Relaxed crystal structures

CaPt3Ge2 (Imma), relaxed in r2SCAN:
{"group": "Imma", "cell": {"a": 7.367, "b": 10.146, "c": 5.819}, "sites": [["Ca", "4e", 0, 0.25, 0.7917], ["Pt", "4c", 0.25, 0.25, 0.25], ["Pt", "8f", 0.205, 0, 0], ["Ge", "8h", 0, 0.0831, 0.3096]]}

CaAu3Ge2 (Imma), relaxed in r2SCAN:
{"group": "Imma", "cell": {"a": 9.122, "b": 9.882, "c": 5.443}, "sites": [["Ca", "4e", 0, 0.25, 0.8003], ["Au", "4c", 0.25, 0.25, 0.25], ["Au", "8f", 0.19, 0, 0], ["Ge", "8h", 0, 0.086, 0.324]]}

CaPt3As2 (Imma), relaxed in r2SCAN:
{"group": "Imma", "cell": {"a": 8.499, "b": 9.81, "c": 5.354}, "sites": [["Ca", "4e", 0, 0.25, 0.7743], ["Pt", "4c", 0.25, 0.25, 0.25], ["Pt", "8f", 0.1914, 0, 0], ["As", "8h", 0, 0.0893, 0.3043]]}

CaIr3Ge2 (Imma), relaxed in r2SCAN:
{"group": "Imma", "cell": {"a": 7.464, "b": 9.787, "c": 5.636}, "sites": [["Ca", "4e", 0, 0.25, 0.7737], ["Ir", "4c", 0.25, 0.25, 0.25], ["Ir", "8f", 0.229, 0, 0], ["Ge", "8h", 0, 0.0822, 0.2838]]}
